Relaxed surfaces of STe3Hg4 (I-42m)

Miller indices refer to the conventional cell with roughly a = 6.4 Å, c = 12.7 Å. A slab's termination, or an adsorbate's site, needn't be the most stable one. Unless it was free, the lattice is the bulk crystal's, which may come from another functional.

A (102) slab (20 Hg, 5 S and 15 Te atoms), relaxed in r2SCAN+rVV10:
40
Lattice="6.3832 0 0 0 18.0065 0 0 0 23.5427" pbc="T T F"
Te 3.135 2.092 7.003
Te 3.296 6.86 7.014
Te 3.193 15.823 7.017
S 3.197 11.189 7.295
Hg 2.027 4.525 7.731
Hg 2.168 13.387 7.782
Hg 1.941 9.106 7.896
Hg 1.708 17.934 8.045
Hg 4.798 2.084 9.241
Hg 4.57 11.285 9.437
Te 6.269 13.538 9.422
Hg 4.643 15.879 9.415
Te 6.252 4.499 9.483
Hg 4.454 6.724 9.562
Te 6.223 8.978 9.646
S 6.217 17.964 9.66
Te 3.171 2.232 11.646
Hg 1.622 4.575 11.698
Hg 1.394 0.066 11.786
S 3.081 6.74 11.771
Hg 1.622 8.906 11.845
Hg 1.394 13.414 11.757
Te 3.065 15.744 11.771
Te 3.171 11.249 11.896
Te 6.223 4.502 13.897
S 6.217 13.523 13.883
Hg 4.454 6.757 13.981
Hg 4.57 2.196 14.105
Te 6.252 8.982 14.059
Hg 4.643 15.609 14.127
Te 6.269 17.949 14.12
Hg 4.798 11.397 14.301
Hg 1.708 13.553 15.498
Hg 1.941 4.375 15.647
Hg 2.168 0.094 15.761
Hg 2.027 8.956 15.811
S 3.197 2.291 16.247
Te 3.296 6.621 16.529
Te 3.135 11.389 16.54
Te 3.193 15.664 16.525

A (110) slab (12 Hg, 3 S and 9 Te atoms), relaxed in r2SCAN+rVV10 with the first 8 atoms held:
24
Lattice="7.7901 0 0 -2.5597 7.3575 0 0 0 25.703" pbc="T T F"
Hg 3.839 2.809 11.644
Te 3.895 0 11.803
Te -1.28 3.679 11.803
Hg -1.336 6.487 11.962
S 0 0 14.059
Hg -0.009 2.58 14.059
Te 2.615 3.679 14.059
Hg 2.791 6.518 14.059
Te 3.938 0.003 7.03
Te 6.521 3.637 7.03
Hg -0.988 6.24 7.911
Hg 4.135 2.599 8.012
Hg 0.049 2.942 9.384
Hg 2.468 6.345 9.384
S 2.541 3.732 9.59
Te 7.667 0.087 9.694
Te 3.844 0.025 16.283
Te 6.47 3.719 16.283
Hg -1.45 6.569 16.251
Hg 3.814 2.827 16.529
Hg 0.476 2.557 18.039
Hg 2.972 6.068 18.039
S 2.647 3.656 18.624
Te -2.427 7.263 18.784

A (001) slab (8 Hg, 2 S and 6 Te atoms), relaxed in r2SCAN+rVV10 with the first 6 atoms held:
16
Lattice="6.3832 0 0 0 6.3832 0 0 0 26.9585" pbc="T T F"
Te 3.192 0 11.807
Te 0 3.192 11.807
Hg 4.675 1.708 13.479
Hg 1.708 4.675 13.479
Te 0 0 14.981
S 3.192 3.192 14.981
Te 3.372 3.011 8.413
Hg 1.523 4.86 8.41
S 6.253 0.13 8.661
Hg 1.538 1.557 10.111
Hg 4.827 4.845 10.111
Hg 1.688 1.693 16.507
Hg 4.69 4.695 16.507
Te 0.253 3.46 18.233
Te 2.923 6.131 18.233
Hg 4.841 1.542 18.378

A (211) slab (16 Hg, 4 S and 12 Te atoms), relaxed in r2SCAN+rVV10 with the first 13 atoms held:
32
Lattice="7.7901 0 0 -0.0555 11.9236 0 0 0 25.0221" pbc="T T F"
Hg 6.399 3.296 10.392
Te 7.735 10.215 10.611
Hg 5.111 11.232 11.027
Te 6.455 5.956 11.308
Hg 3.784 6.821 11.49
S 5.175 1.696 12.004
Hg 2.735 2.473 12.322
Te 3.84 9.361 12.7
Hg 1.169 10.106 13.177
Te 2.56 5.101 13.397
Hg 7.726 6.118 13.812
Te 1.28 0.842 14.093
Hg 6.399 1.708 14.275
Te 6.248 7.162 6.962
Te 5.019 3.067 7.981
Hg 4.7 9.074 7.972
Hg 3.785 5.32 8.449
Te 4.053 11.623 8.441
Hg 0.091 7.256 9.107
S 2.616 7.298 9.287
Hg 1.643 0.239 9.615
Te 1.361 2.947 9.935
S 7.492 8.586 14.753
Hg 4.867 9.737 15.231
Te 6.241 4.351 15.477
Hg 3.562 5.509 15.964
Hg 3.09 1.414 16.096
Hg 1.572 8.386 16.162
Te 5.491 0.179 16.524
Hg 0.623 3.867 16.842
Te 3.857 7.919 17.342
S 2.806 3.492 17.595

A (101) slab (24 Hg, 6 S and 18 Te atoms), relaxed in r2SCAN+rVV10 with the first 26 atoms held:
48
Lattice="7.7901 0 0 -2.5597 11.6458 0 0 0 31.3696" pbc="T T F"
Te 1.28 2.924 11.407
Te 3.895 8.747 11.407
Hg 0.009 5.367 11.981
Hg 2.624 11.19 11.981
Te 5.175 4.673 12.833
Te 0 10.496 12.833
Hg 1.336 1.273 13.685
Hg 3.951 7.096 13.685
Te 6.455 0.6 14.259
Te 1.28 6.423 14.259
Hg 4.999 2.879 15.034
Hg -0.176 8.702 15.034
S 2.56 2.349 15.685
S 5.175 8.172 15.685
Hg 1.336 4.525 16.336
Hg 3.951 10.348 16.336
Te 6.455 4.098 17.111
Te 1.28 9.921 17.111
Hg 2.568 0.719 17.685
Hg 5.184 6.542 17.685
Te 7.735 0.025 18.536
Te 2.56 5.848 18.536
Hg 6.51 2.447 19.388
Hg 1.336 8.27 19.388
Te 3.84 1.774 19.962
Te -1.335 7.597 19.962
Te 2.865 9.569 6.982
Te 3.889 5.131 8.213
Te -1.378 10.983 8.237
Hg 1.366 11.256 8.468
Hg 2.797 7.711 8.925
Hg 6.122 6.221 9.047
Hg -0.177 1.144 9.746
S 5.115 1.279 10.075
S 0.2 7.189 10.117
Hg 3.891 3.606 10.565
Hg -1.289 9.446 10.567
Hg 2.468 4.196 20.764
Hg 5.012 9.896 20.757
S -0.125 3.841 21.265
S 2.625 9.187 21.426
Hg 1.019 11.079 21.524
Hg 0.484 1.74 22.222
Hg 6.055 6.35 22.472
Te -1.327 10.98 23.029
Te 3.809 4.884 23.116
Hg 1.948 6.803 23.352
Te -0.302 7.767 24.316

A (211) slab (32 Hg, 8 S and 24 Te atoms), relaxed in r2SCAN+rVV10 with the first 26 atoms held:
64
Lattice="11.9237 0 0 0.0725 15.58 0 0 0 25.4006" pbc="T T F"
Hg 8.428 3.967 10.77
Hg 8.464 11.757 10.77
Te 3.417 2.599 10.99
Te 3.453 10.389 10.99
Hg 4.446 5.218 11.406
Hg 4.483 13.008 11.406
Te 11.088 3.899 11.686
Te 11.124 11.689 11.686
Hg 0.042 6.566 11.868
Hg 0.078 14.356 11.868
S 6.834 5.199 12.382
S 6.871 12.989 12.382
Hg 7.623 7.635 12.7
Hg 7.659 15.425 12.7
Te 2.581 6.498 13.079
Te 2.617 14.288 13.079
Hg 3.302 1.376 13.555
Hg 3.339 9.166 13.555
Te 10.215 0.008 13.775
Te 10.251 7.798 13.775
Hg 11.244 2.627 14.191
Hg 11.281 10.417 14.191
Te 5.962 1.308 14.471
Te 5.998 9.098 14.471
Hg 6.84 3.974 14.654
Hg 6.876 11.764 14.654
Te 0.791 3.585 7.096
Te 11.966 11.904 7.406
Te 8.947 4.709 7.926
Te 9.278 12.655 8.022
Hg 6.413 5.398 8.187
Hg 0.698 5.904 8.281
Te 4.388 13.85 8.63
Hg 1.647 13.912 8.569
Te 3.975 6.289 8.715
Hg 9.531 7.155 9.129
Hg 9.669 15.093 9.192
S 0.088 7.843 9.576
S 0.106 0.09 9.66
Hg 0.793 2.69 9.697
Hg 0.928 10.569 9.739
Hg 4.926 0.656 9.762
Hg 5.121 8.534 9.812
Te 7.671 1.23 10.19
Te 7.796 9.023 10.17
S 1.829 10.693 15.03
S 1.773 2.868 15.086
Hg 2.701 5.533 15.696
Hg 2.828 13.304 15.723
Te 9.494 4.233 15.8
Te 9.393 11.438 16.035
Hg 10.372 13.958 16.117
Hg 1.356 0.982 16.454
Hg 1.498 8.872 16.485
Hg 6.617 15.03 16.522
Hg 10.279 7.196 16.627
Te 5.161 4.853 16.777
Te 5.27 12.698 16.815
Hg 9.032 1.961 17.032
Hg 6.708 7.017 16.956
Te 0.906 14.28 17.59
Te 0.93 6.605 17.655
S 8.483 8.289 17.821
S 8.701 15.394 17.857

A (101) slab (24 Hg, 6 S and 18 Te atoms), relaxed in r2SCAN+rVV10 with the first 26 atoms held:
48
Lattice="6.3832 0 0 0 14.2126 0 0 0 31.3696" pbc="T T F"
Te 0 7.076 11.407
Te 3.192 14.182 11.407
Hg 4.675 4.915 11.981
Hg 1.483 12.022 11.981
Te 0 2.806 12.833
Te 3.192 9.912 12.833
Hg 4.675 0.697 13.685
Hg 1.483 7.803 13.685
Te 3.192 5.642 14.259
Te 0 12.749 14.259
Hg 1.708 3.381 15.034
Hg 4.9 10.487 15.034
S 3.192 1.373 15.685
S 0 8.479 15.685
Hg 4.9 6.471 16.336
Hg 1.708 13.577 16.336
Te 0 4.209 17.111
Te 3.192 11.315 17.111
Hg 4.675 2.048 17.685
Hg 1.483 9.155 17.685
Te 3.192 7.045 18.536
Te 0 14.152 18.536
Hg 1.483 4.936 19.388
Hg 4.675 12.043 19.388
Te 3.192 2.776 19.962
Te 0 9.882 19.962
Te 5.95 6.076 7.228
Te 0.156 1.475 8.227
Te 3.302 8.4 8.157
Hg 5.095 3.834 8.466
Hg 1.639 6.108 9.004
Hg 1.35 10.007 9.014
Hg 5.382 13.755 9.71
S 3.09 4.244 10.047
S 6.09 11.333 10.215
Hg 1.589 2.19 10.552
Hg 4.454 8.865 10.596
Hg 1.263 0.986 20.774
Hg 4.781 7.661 20.818
S 2.898 12.731 21.155
S 6.282 5.607 21.322
Hg 2.191 10.309 21.66
Hg 4.83 3.744 22.366
Hg 4.541 14.057 22.356
Hg 1.904 6.018 22.903
Te 3.347 8.377 23.143
Te 0.111 1.451 23.213
Te 2.758 3.776 24.142

A (101) slab (32 Hg, 8 S and 24 Te atoms), relaxed in r2SCAN+rVV10 with the first 26 atoms held:
64
Lattice="6.3832 0 0 0 14.2126 0 0 0 37.0728" pbc="T T F"
Te 3.192 5.642 14.259
Te 0 12.749 14.259
Hg 1.708 3.381 15.034
Hg 4.9 10.487 15.034
S 3.192 1.373 15.685
S 0 8.479 15.685
Hg 4.9 6.471 16.336
Hg 1.708 13.577 16.336
Te 0 4.209 17.111
Te 3.192 11.315 17.111
Hg 4.675 2.048 17.685
Hg 1.483 9.155 17.685
Te 3.192 7.045 18.536
Te 0 14.152 18.536
Hg 1.483 4.936 19.388
Hg 4.675 12.043 19.388
Te 3.192 2.776 19.962
Te 0 9.882 19.962
Hg 1.708 0.514 20.737
Hg 4.9 7.62 20.737
S 0 5.612 21.388
S 3.192 12.718 21.388
Hg 4.9 3.604 22.039
Hg 1.708 10.71 22.039
Te 0 1.342 22.814
Te 3.192 8.448 22.814
Te 6.097 5.953 7.194
Te 0.248 1.346 8.23
Te 3.404 8.403 8.217
Hg 5.231 3.722 8.456
Hg 1.926 5.92 8.752
Hg 1.424 9.935 9.108
Hg 5.49 13.626 9.735
S 3.229 4.159 10.039
S 6.161 11.229 10.312
Hg 1.61 2.19 10.557
Hg 4.523 8.772 10.727
Te 0.192 6.967 11.221
Te 3.215 14.132 11.329
Hg 4.748 5.004 12.02
Hg 1.606 11.944 12.099
Te 0.009 2.776 12.825
Te 3.153 9.761 12.926
Hg 1.269 7.669 13.643
Hg 4.637 0.699 13.65
Hg 1.446 6.286 23.422
Hg 4.461 13.528 23.43
Te 6.345 11.437 24.147
Te 3.2 4.209 24.248
Hg 4.797 9.253 24.973
Hg 1.556 1.981 25.053
Te 0.024 7.065 25.744
Te 3.384 0.018 25.851
Hg 1.332 12.426 26.346
Hg 4.802 4.795 26.516
S 2.969 9.968 26.761
S 0.037 2.825 27.033
Hg 2.299 7.572 27.338
Hg 4.615 11.262 27.965
Hg 5.118 1.065 28.321
Hg 2.039 3.262 28.617
Te 3.44 5.639 28.842
Te 0.213 12.794 28.856
Te 2.905 1.031 29.879
